Relaxed point defects in Hf6N (P-31m)

Each is one defect in a periodic cell, named by the atoms that it adds and removes. Nearby atoms may have rearranged, and its site needn't be the most stable one. Unless it was free, the lattice is the bulk crystal's, which may come from another functional.

Cu in place of one Hf atom (CuHf47N8), relaxed in r2SCAN:
56
Lattice="0 0 10.2446 5.5686 9.6451 0 -11.1372 0 0" pbc="T T T"
N -5.641 0 0.015
N -8.341 4.836 0.001
N -2.773 4.809 0.001
Hf -3.792 0 1.295
Hf -0.871 1.531 1.313
Hf -6.518 1.607 1.285
Hf -9.21 3.232 1.289
Hf -3.695 3.234 1.299
Hf -6.512 4.847 1.283
Hf -0.944 4.798 1.283
Hf -3.641 6.413 1.289
Hf 1.874 6.411 1.299
Hf -0.95 8.038 1.285
Hf -6.44 8.114 1.313
Cu -9.131 0 1.482
Hf -7.425 0 3.811
Hf -1.827 0 3.818
Hf -10.213 1.548 3.804
Hf -4.689 1.582 3.816
Hf -1.869 3.235 3.817
Hf -7.416 3.278 3.83
Hf -4.6 4.837 3.811
Hf 0.968 4.808 3.811
Hf -1.847 6.367 3.83
Hf 3.699 6.41 3.817
Hf -4.645 8.097 3.804
Hf 0.88 8.064 3.816
N -5.587 0 5.105
N -0.017 0 5.109
N -2.792 4.815 5.123
N 2.777 4.83 5.123
Hf -9.319 0 6.423
Hf -3.76 0 6.402
Hf -6.489 1.571 6.417
Hf -0.889 1.577 6.425
Hf -3.703 3.242 6.42
Hf 1.867 3.24 6.421
Hf -6.534 4.825 6.416
Hf -0.966 4.82 6.416
Hf -3.701 6.405 6.421
Hf 1.865 6.403 6.42
Hf -6.458 8.068 6.425
Hf -0.921 8.074 6.417
Hf -1.874 0 8.909
Hf -4.689 1.571 8.948
Hf -1.874 3.235 8.944
Hf -7.426 3.26 8.94
Hf -1.857 6.385 8.94
Hf 3.695 6.41 8.944
Hf 0.88 8.074 8.948
Hf -7.44 0 8.957
Hf -10.213 1.55 8.995
Hf -4.593 4.836 8.952
Hf 0.975 4.809 8.952
Hf -4.645 8.095 8.995
N -0.075 0 10.181

Cu in place of one N atom (CuHf48N7), relaxed in r2SCAN:
56
Lattice="0 0 10.2446 5.5686 9.6451 0 -11.1372 0 0" pbc="T T T"
N -5.562 0.002 0.004
N -2.781 4.827 0.004
Cu -10.89 0.416 0.067
Hf -9.314 3.152 1.159
Hf -6.478 1.545 1.312
Hf -3.724 3.272 1.312
Hf -6.551 4.811 1.29
Hf -0.986 4.805 1.312
Hf -3.738 6.38 1.314
Hf 1.878 6.374 1.29
Hf -0.867 8.053 1.313
Hf 1.831 9.596 1.314
Hf -6.493 8.039 1.384
Hf -1.178 1.705 1.521
Hf -3.496 9.473 1.524
Hf -10.247 1.536 3.78
Hf -4.629 1.567 3.823
Hf -7.459 3.218 3.772
Hf -4.621 4.818 3.842
Hf 0.952 4.792 3.772
Hf -7.452 6.378 3.799
Hf -1.893 6.417 3.822
Hf -4.676 8.012 3.847
Hf 0.919 8.05 3.842
Hf 3.713 9.599 3.846
Hf -1.905 3.274 3.899
Hf -1.776 9.63 3.9
N -8.338 4.843 5.068
N -5.577 9.627 5.119
N -5.551 0.005 5.151
N -2.784 4.837 5.15
Hf -9.237 3.287 6.279
Hf -6.496 1.579 6.447
Hf -0.921 1.57 6.423
Hf -6.52 4.844 6.402
Hf -0.95 4.806 6.447
Hf -3.689 6.376 6.426
Hf 1.891 6.418 6.402
Hf -6.489 8.047 6.422
Hf -3.745 9.632 6.424
Hf 1.802 9.636 6.427
Hf -3.686 3.23 6.451
Hf -0.924 8.065 6.451
Hf 1.078 1.869 8.623
Hf -7.426 3.291 8.905
Hf -4.589 4.821 8.948
Hf 0.999 4.859 8.904
Hf -7.423 6.428 8.939
Hf -4.656 7.985 8.864
Hf 0.906 8.079 8.948
Hf 3.68 9.605 8.864
Hf -7.438 0.015 9
Hf -4.648 1.561 8.958
Hf -1.834 3.209 8.998
Hf -1.888 6.398 8.958
N -8.345 4.831 10.232

Ca in place of one Hf atom (CaHf47N8), relaxed in r2SCAN:
56
Lattice="0 0 10.2446 5.5686 9.6451 0 -11.1372 0 0" pbc="T T T"
N -5.568 0.003 0
Ca -9.258 0.003 1.294
Hf -3.742 0.003 1.302
Hf -6.416 1.608 1.299
Hf -0.92 1.571 1.295
Hf -3.686 3.239 1.299
Hf 1.887 3.291 1.306
Hf -6.516 4.831 1.293
Hf -0.948 4.819 1.293
Hf -3.682 6.359 1.306
Hf 1.882 6.411 1.3
Hf -0.847 8.042 1.3
Hf 4.649 8.079 1.294
Hf -1.808 0.002 3.811
Hf -4.645 1.582 3.829
Hf -7.446 3.242 3.831
Hf -1.869 3.253 3.821
Hf -4.602 4.81 3.833
Hf 0.966 4.84 3.833
Hf -7.438 6.397 3.821
Hf -1.877 6.408 3.831
Hf 0.923 8.068 3.83
Hf -7.358 0.002 3.857
Hf 0.879 1.616 3.889
Hf -4.689 8.035 3.889
N -5.549 0.002 5.124
N -0.022 0.002 5.133
N -2.78 4.82 5.129
N 2.788 4.83 5.129
Hf -9.314 0.003 6.414
Hf -3.751 0.003 6.423
Hf -6.465 1.589 6.415
Hf -0.908 1.582 6.428
Hf -3.688 3.246 6.424
Hf 1.877 3.249 6.424
Hf -6.53 4.822 6.42
Hf -0.961 4.829 6.42
Hf -3.692 6.401 6.424
Hf 1.88 6.405 6.424
Hf -6.476 8.068 6.428
Hf -0.897 8.062 6.416
Hf -7.356 0.003 8.906
Hf -1.855 0.003 8.904
Hf -4.651 1.581 8.943
Hf -1.872 3.259 8.936
Hf -4.599 4.823 8.947
Hf 0.97 4.827 8.947
Hf -7.441 6.391 8.936
Hf 0.918 8.069 8.944
Hf 0.89 1.586 8.962
Hf -7.443 3.232 8.953
Hf -1.874 6.418 8.953
Hf -4.679 8.064 8.962
N -0.086 0.003 10.18
N -8.341 4.833 10.24
N -2.772 4.818 10.24

Ca in place of one N atom (CaHf48N7), relaxed in r2SCAN:
56
Lattice="0 0 10.2446 5.5686 9.6451 0 -11.1372 0 0" pbc="T T T"
N -5.565 0.003 0.002
N -8.348 4.826 0.002
N -2.779 4.825 0.002
Hf -3.67 0.002 1.233
Hf -9.296 3.185 1.234
Hf -3.728 6.465 1.234
Hf -6.437 1.562 1.319
Hf -3.693 3.29 1.32
Hf -6.561 4.802 1.319
Hf -0.992 4.848 1.319
Hf 1.875 6.361 1.319
Hf -0.868 8.089 1.32
Hf -8.976 0.002 1.493
Hf -1.075 1.87 1.493
Hf -6.643 7.78 1.492
Hf -1.82 0.003 3.794
Hf -10.221 1.582 3.794
Hf -4.623 1.579 3.808
Hf -7.454 3.221 3.808
Hf 0.951 4.798 3.808
Hf -4.617 4.852 3.808
Hf -1.885 6.429 3.808
Hf -4.652 8.068 3.794
Hf 0.947 8.07 3.809
Hf -7.34 0.003 3.891
Hf -1.891 3.288 3.891
Hf -7.46 6.362 3.891
N -11.133 0.003 5.124
N -5.565 0.002 5.124
N -8.349 4.825 5.124
N -2.78 4.824 5.124
Hf -3.789 0.003 6.357
Hf -6.506 1.58 6.44
Hf -3.675 3.22 6.44
Hf -9.236 3.287 6.356
Hf -0.943 4.798 6.44
Hf -6.512 4.852 6.44
Hf -3.667 6.363 6.357
Hf 1.894 6.43 6.44
Hf -0.938 8.07 6.44
Hf -9.309 0.003 6.454
Hf -0.907 1.582 6.454
Hf -6.476 8.067 6.453
Hf -2.154 0.001 8.755
Hf -10.054 1.873 8.755
Hf -4.486 7.777 8.755
Hf -4.692 1.562 8.929
Hf -7.435 3.29 8.928
Hf -4.565 4.801 8.928
Hf 1.003 4.849 8.928
Hf -1.865 6.361 8.929
Hf 0.876 8.089 8.928
Hf -7.459 0.002 9.014
Hf -1.833 3.184 9.014
Hf -7.401 6.466 9.014
Ca -11.132 0.003 10.243

Nb in place of one Hf atom (Hf47N8Nb), relaxed in r2SCAN:
56
Lattice="0 0 10.2446 5.5686 9.6451 0 -11.1372 0 0" pbc="T T T"
N -11.108 0.002 0.018
N -5.577 0.002 0.007
N -8.35 4.825 0.002
N -2.781 4.825 0.002
Nb -9.334 0.003 1.323
Hf -3.747 0.002 1.299
Hf -6.501 1.575 1.3
Hf -0.897 1.576 1.304
Hf -9.253 3.231 1.292
Hf -3.689 3.248 1.301
Hf -6.528 4.827 1.301
Hf -0.96 4.823 1.301
Hf -3.683 6.419 1.292
Hf 1.88 6.402 1.3
Hf -6.467 8.075 1.304
Hf -0.933 8.075 1.299
Hf -7.399 0.002 3.817
Hf -1.823 0.003 3.83
Hf -10.208 1.563 3.805
Hf -4.662 1.578 3.821
Hf -1.865 3.243 3.825
Hf -7.434 3.252 3.822
Hf -4.598 4.835 3.817
Hf 0.971 4.814 3.817
Hf -7.434 6.407 3.825
Hf -1.865 6.399 3.823
Hf -4.639 8.088 3.805
Hf 0.906 8.072 3.821
N -11.124 0.003 5.118
N -5.571 0.003 5.122
N -8.349 4.827 5.121
N -2.78 4.823 5.121
Hf -9.308 0.002 6.432
Hf -3.739 0.002 6.42
Hf -6.476 1.577 6.428
Hf -0.898 1.58 6.421
Hf -9.259 3.248 6.421
Hf -3.692 3.246 6.423
Hf -6.527 4.827 6.422
Hf -0.959 4.823 6.422
Hf -3.691 6.402 6.421
Hf 1.877 6.404 6.423
Hf -6.467 8.071 6.421
Hf -0.907 8.073 6.427
Hf -7.436 3.253 8.943
Hf -4.601 4.829 8.948
Hf 0.968 4.821 8.947
Hf -1.867 6.397 8.943
Hf -7.406 0.003 8.963
Hf -1.805 0.003 8.962
Hf -10.213 1.575 8.95
Hf -4.659 1.578 8.951
Hf -1.867 3.242 8.952
Hf -7.436 6.408 8.952
Hf -4.644 8.075 8.951
Hf 0.909 8.072 8.951

Nb in place of one N atom (Hf48N7Nb), relaxed in r2SCAN:
56
Lattice="0 0 10.2446 5.5686 9.6451 0 -11.1372 0 0" pbc="T T T"
Nb -11.133 0.002 0.001
N -5.564 0.002 0.002
N -8.348 4.825 0.001
N -2.78 4.825 0.001
Hf -3.669 0.003 1.227
Hf -9.296 3.184 1.227
Hf -3.728 6.466 1.227
Hf -6.433 1.573 1.307
Hf -3.705 3.288 1.308
Hf -6.555 4.793 1.308
Hf -0.986 4.858 1.308
Hf 1.863 6.362 1.308
Hf -0.864 8.078 1.308
Hf -9.057 0.003 1.509
Hf -1.034 1.8 1.509
Hf -6.603 7.85 1.509
Hf -1.831 0.002 3.819
Hf -10.215 1.592 3.819
Hf -4.626 1.579 3.809
Hf -7.453 3.225 3.81
Hf -4.614 4.85 3.809
Hf 0.955 4.801 3.809
Hf -1.884 6.426 3.81
Hf -4.647 8.058 3.819
Hf 0.943 8.072 3.808
Hf -7.344 0.003 3.885
Hf -1.89 3.284 3.885
Hf -7.458 6.367 3.885
N -11.133 0.003 5.124
N -5.564 0.002 5.124
N -8.348 4.826 5.124
N -2.78 4.825 5.124
Hf -9.298 0.003 6.429
Hf -3.784 0.002 6.363
Hf -6.502 1.579 6.438
Hf -0.913 1.591 6.429
Hf -3.675 3.224 6.439
Hf -9.238 3.284 6.363
Hf -6.514 4.85 6.439
Hf -0.946 4.801 6.438
Hf -3.67 6.366 6.363
Hf 1.893 6.426 6.439
Hf -6.482 8.059 6.43
Hf -0.934 8.071 6.438
Hf -2.072 0.003 8.739
Hf -10.095 1.8 8.739
Hf -4.526 7.85 8.739
Hf -4.696 1.572 8.94
Hf -7.423 3.288 8.941
Hf -4.574 4.792 8.94
Hf 0.995 4.858 8.94
Hf -1.855 6.362 8.94
Hf 0.873 8.077 8.939
Hf -7.459 0.003 9.021
Hf -1.832 3.184 9.021
Hf -7.401 6.467 9.021

Sc in place of one Hf atom (Hf47N8Sc), relaxed in r2SCAN:
56
Lattice="0 0 10.2446 5.5686 9.6451 0 -11.1372 0 0" pbc="T T T"
N -8.348 4.828 -0.001
N -2.779 4.818 -0.001
Sc -9.319 0 1.27
Hf -3.75 0 1.299
Hf -6.47 1.585 1.298
Hf -0.906 1.57 1.301
Hf -3.695 3.242 1.299
Hf 1.881 3.261 1.303
Hf -6.525 4.825 1.296
Hf -0.957 4.82 1.296
Hf -3.688 6.384 1.303
Hf 1.873 6.403 1.299
Hf -0.901 8.06 1.298
Hf 4.662 8.075 1.301
Hf -7.388 0 3.822
Hf -1.819 0 3.82
Hf -4.659 1.578 3.823
Hf 0.901 1.584 3.841
Hf -7.443 3.247 3.827
Hf -1.874 3.248 3.821
Hf -4.607 4.817 3.827
Hf 0.962 4.828 3.827
Hf -1.874 6.398 3.827
Hf 3.695 6.398 3.821
Hf -4.668 8.061 3.841
Hf 0.91 8.067 3.823
N -5.568 0 5.118
N -0.013 0 5.125
N -2.786 4.821 5.125
N 2.782 4.824 5.125
Hf -9.318 0 6.414
Hf -3.752 0 6.421
Hf -6.477 1.579 6.417
Hf -0.91 1.577 6.426
Hf -3.695 3.245 6.422
Hf 1.873 3.245 6.422
Hf -6.533 4.821 6.422
Hf -0.965 4.824 6.422
Hf -3.695 6.401 6.422
Hf 1.874 6.401 6.422
Hf -0.908 8.066 6.417
Hf 4.658 8.068 6.426
Hf -7.379 0 8.928
Hf -1.831 0 8.935
Hf -4.657 1.577 8.944
Hf -7.442 3.241 8.948
Hf -1.872 3.248 8.944
Hf -4.602 4.821 8.946
Hf 0.967 4.824 8.946
Hf -7.441 6.397 8.944
Hf -1.873 6.404 8.948
Hf 0.911 8.068 8.944
Hf 0.909 1.578 8.961
Hf -4.66 8.068 8.961
N -5.576 0 10.244
N -0.019 0 10.229

Sc in place of one N atom (Hf48N7Sc), relaxed in r2SCAN:
56
Lattice="0 0 10.2446 5.5686 9.6451 0 -11.1372 0 0" pbc="T T T"
Sc -11.133 0.003 1.143
Hf -3.628 0.004 1.238
Hf -9.316 3.148 1.238
Hf -3.749 6.502 1.237
Hf -6.368 1.563 1.288
Hf -3.729 3.348 1.287
Hf -6.594 4.741 1.288
Hf -1.027 4.909 1.288
Hf 1.839 6.301 1.288
Hf -0.799 8.087 1.288
Hf -8.769 0.002 1.365
Hf -1.177 2.05 1.366
Hf -6.747 7.601 1.366
Hf -1.79 0.003 3.756
Hf -10.235 1.556 3.756
Hf -4.589 1.587 3.793
Hf -7.464 3.188 3.794
Hf 0.929 4.772 3.793
Hf -4.64 4.878 3.793
Hf -1.896 6.463 3.793
Hf -4.668 8.094 3.756
Hf 0.981 8.063 3.793
Hf -7.286 0.002 3.867
Hf -1.919 3.334 3.868
Hf -7.487 6.316 3.868
N -11.133 0.003 5.092
N -5.499 0.002 5.115
N -8.381 4.768 5.114
N -2.813 4.882 5.115
Hf -9.305 0.002 6.388
Hf -3.717 0.003 6.408
Hf -6.449 1.579 6.412
Hf -0.909 1.585 6.388
Hf -9.272 3.226 6.409
Hf -3.703 3.27 6.412
Hf -6.54 4.803 6.412
Hf -0.972 4.847 6.412
Hf -3.703 6.424 6.409
Hf 1.866 6.38 6.413
Hf -6.478 8.065 6.388
Hf -0.88 8.07 6.412
Hf -7.339 0.002 8.921
Hf -1.801 0.003 8.864
Hf -10.23 1.565 8.864
Hf -4.616 1.598 8.926
Hf -7.441 3.206 8.926
Hf -1.892 3.287 8.922
Hf -4.635 4.849 8.926
Hf 0.933 4.801 8.927
Hf -7.46 6.362 8.922
Hf -1.873 6.444 8.926
Hf -4.662 8.085 8.864
Hf 0.954 8.052 8.927
N -5.459 0.002 10.22
N -8.401 4.734 10.22
N -2.833 4.916 10.22

Ir in place of one Hf atom (Hf47IrN8), relaxed in r2SCAN:
56
Lattice="0 0 10.2446 5.5686 9.6451 0 -11.1372 0 0" pbc="T T T"
N -5.643 0 0.019
Hf -3.799 0 1.305
Hf -0.892 1.531 1.311
Hf -6.543 1.594 1.276
Hf -9.219 3.23 1.27
Hf -3.701 3.233 1.291
Hf -6.524 4.846 1.28
Hf -0.955 4.799 1.28
Hf -3.65 6.415 1.27
Hf 1.867 6.412 1.291
Hf -0.975 8.051 1.276
Hf 4.677 8.114 1.311
Ir -8.985 0 1.812
Hf -7.387 0 3.832
Hf -1.826 0 3.819
Hf -10.205 1.549 3.777
Hf -4.688 1.584 3.812
Hf -1.877 3.237 3.805
Hf -7.42 3.273 3.817
Hf -4.601 4.846 3.797
Hf 0.967 4.799 3.797
Hf -1.851 6.372 3.817
Hf 3.692 6.408 3.805
Hf -4.636 8.097 3.777
Hf 0.881 8.061 3.812
N -11.11 0 5.102
N -5.558 0 5.132
N -2.791 4.818 5.112
N 2.778 4.827 5.112
Hf -3.746 0 6.407
Hf -6.48 1.578 6.426
Hf -0.884 1.585 6.413
Hf -9.263 3.239 6.417
Hf -3.7 3.244 6.414
Hf -6.531 4.826 6.402
Hf -0.962 4.819 6.402
Hf -3.695 6.406 6.417
Hf 1.868 6.401 6.414
Hf -6.453 8.06 6.413
Hf -0.911 8.068 6.426
Hf -9.326 0 6.476
Hf -7.437 0 8.944
Hf -1.89 0 8.891
Hf -4.695 1.576 8.947
Hf -1.883 3.239 8.931
Hf -7.421 3.265 8.929
Hf -4.603 4.836 8.942
Hf 0.965 4.809 8.942
Hf -1.853 6.38 8.929
Hf 3.686 6.407 8.931
Hf 0.874 8.069 8.947
Hf -10.225 1.545 8.995
Hf -4.656 8.1 8.995
N -0.145 0 10.148
N -2.781 4.811 10.237
N 2.788 4.834 10.237

Ir in place of one N atom (Hf48IrN7), relaxed in r2SCAN:
56
Lattice="0 0 10.2446 5.5686 9.6451 0 -11.1372 0 0" pbc="T T T"
Ir -11.132 0.003 0.343
Hf -3.669 0.002 1.244
Hf -9.296 3.184 1.243
Hf -3.728 6.466 1.243
Hf -6.4 1.567 1.295
Hf -3.717 3.319 1.295
Hf -6.575 4.767 1.295
Hf -1.007 4.883 1.295
Hf 1.852 6.332 1.295
Hf -0.831 8.083 1.295
Hf -8.931 0.002 1.508
Hf -1.097 1.909 1.508
Hf -6.665 7.742 1.507
Hf -1.828 0.002 3.8
Hf -10.217 1.589 3.8
Hf -4.597 1.583 3.804
Hf -7.463 3.196 3.804
Hf 0.936 4.778 3.804
Hf -4.633 4.872 3.804
Hf -1.895 6.453 3.804
Hf -4.648 8.061 3.8
Hf 0.972 8.066 3.804
Hf -7.296 0.002 3.895
Hf -1.914 3.325 3.894
Hf -7.483 6.325 3.894
N -11.133 0.002 5.084
N -5.52 0.002 5.125
N -8.37 4.787 5.124
N -2.802 4.863 5.125
Hf -9.301 0.003 6.396
Hf -3.747 0.002 6.391
Hf -6.469 1.583 6.427
Hf -0.911 1.589 6.396
Hf -9.257 3.252 6.391
Hf -3.696 3.251 6.426
Hf -6.527 4.819 6.426
Hf -0.959 4.831 6.427
Hf -3.688 6.398 6.391
Hf 1.873 6.399 6.426
Hf -6.48 8.061 6.395
Hf -0.901 8.067 6.427
Hf -1.861 0.002 8.788
Hf -10.199 1.62 8.788
Hf -4.631 8.031 8.788
Hf -4.646 1.586 8.934
Hf -7.437 3.239 8.933
Hf -4.61 4.829 8.933
Hf 0.959 4.822 8.933
Hf -1.868 6.412 8.934
Hf 0.923 8.065 8.934
Hf -7.379 0.002 8.957
Hf -1.873 3.253 8.957
Hf -7.441 6.397 8.956
N -5.508 0.003 10.233
N -8.377 4.776 10.233
N -2.808 4.874 10.233

Fe in place of one Hf atom (FeHf47N8, net moment 3.2 μB), relaxed in r2SCAN:
56
Lattice="0 0 10.2446 5.5686 9.6451 0 -11.1372 0 0" pbc="T T T"
N -11.106 0 0.009
N -5.632 0 0.012
N -8.344 4.834 0.003
N -2.775 4.811 0.003
Fe -9.358 0 1.336
Hf -3.783 0 1.294
Hf -0.876 1.548 1.311
Hf -6.534 1.592 1.289
Hf -9.226 3.231 1.289
Hf -3.696 3.239 1.301
Hf -6.518 4.837 1.291
Hf -0.949 4.809 1.291
Hf -3.657 6.415 1.289
Hf 1.872 6.407 1.301
Hf -6.444 8.097 1.311
Hf -0.965 8.053 1.289
Hf -7.43 0 3.795
Hf -1.828 0 3.827
Hf -10.205 1.547 3.801
Hf -4.684 1.578 3.815
Hf -1.868 3.234 3.821
Hf -7.422 3.27 3.828
Hf -4.6 4.836 3.814
Hf 0.969 4.809 3.814
Hf -1.854 6.376 3.828
Hf 3.701 6.411 3.821
Hf -4.637 8.098 3.801
Hf 0.885 8.067 3.815
N -5.588 0 5.107
N -0.006 0 5.111
N -2.787 4.816 5.123
N 2.781 4.829 5.123
Hf -9.313 0 6.422
Hf -3.75 0 6.41
Hf -6.483 1.571 6.419
Hf -0.891 1.576 6.425
Hf -3.699 3.243 6.423
Hf 1.871 3.242 6.419
Hf -6.531 4.828 6.42
Hf -0.963 4.817 6.42
Hf -3.698 6.403 6.419
Hf 1.87 6.402 6.423
Hf -6.46 8.069 6.425
Hf -0.914 8.074 6.419
Hf -7.43 0 8.947
Hf -7.427 3.262 8.94
Hf -1.858 6.383 8.94
Hf -1.83 0 8.953
Hf -10.198 1.557 8.981
Hf -4.679 1.572 8.952
Hf -1.867 3.231 8.953
Hf -4.594 4.832 8.95
Hf 0.975 4.813 8.95
Hf 3.701 6.414 8.953
Hf -4.629 8.088 8.981
Hf 0.89 8.073 8.952

Fe in place of one N atom (FeHf48N7), relaxed in r2SCAN:
56
Lattice="0 0 10.2446 5.5686 9.6451 0 -11.1372 0 0" pbc="T T T"
Fe -11.133 0.003 0.273
Hf -3.691 0.002 1.252
Hf -6.433 1.568 1.292
Hf -9.285 3.203 1.252
Hf -3.701 3.289 1.292
Hf -6.558 4.795 1.292
Hf -0.989 4.855 1.292
Hf -3.716 6.447 1.252
Hf 1.867 6.361 1.292
Hf -0.865 8.082 1.292
Hf -9.057 0.002 1.44
Hf -1.034 1.8 1.441
Hf -6.602 7.85 1.441
Hf -1.825 0.002 3.806
Hf -10.218 1.586 3.806
Hf -4.62 1.581 3.808
Hf -7.454 3.218 3.808
Hf 0.95 4.797 3.808
Hf -4.619 4.854 3.808
Hf -1.885 6.432 3.808
Hf -4.65 8.064 3.807
Hf 0.949 8.069 3.808
Hf -7.331 0.003 3.863
Hf -1.896 3.295 3.863
Hf -7.465 6.355 3.863
N -11.133 0.002 5.099
N -5.54 0.003 5.122
N -8.361 4.804 5.122
N -2.792 4.846 5.122
Hf -9.307 0.003 6.409
Hf -3.748 0.002 6.402
Hf -6.472 1.583 6.423
Hf -0.908 1.583 6.409
Hf -3.694 3.249 6.423
Hf -9.256 3.253 6.402
Hf -6.526 4.821 6.423
Hf -0.957 4.829 6.423
Hf -3.688 6.398 6.402
Hf 1.874 6.402 6.423
Hf -6.477 8.067 6.409
Hf -0.904 8.068 6.423
Hf -1.826 0.003 8.856
Hf -10.217 1.588 8.856
Hf -4.653 1.586 8.942
Hf -7.433 3.244 8.942
Hf -4.607 4.822 8.942
Hf 0.962 4.828 8.942
Hf -1.864 6.406 8.942
Hf -4.649 8.062 8.856
Hf 0.916 8.064 8.942
Hf -7.388 0.002 8.953
Hf -1.868 3.246 8.953
Hf -7.437 6.405 8.953
N -5.529 0.002 10.236
N -8.366 4.794 10.236
N -2.798 4.856 10.236
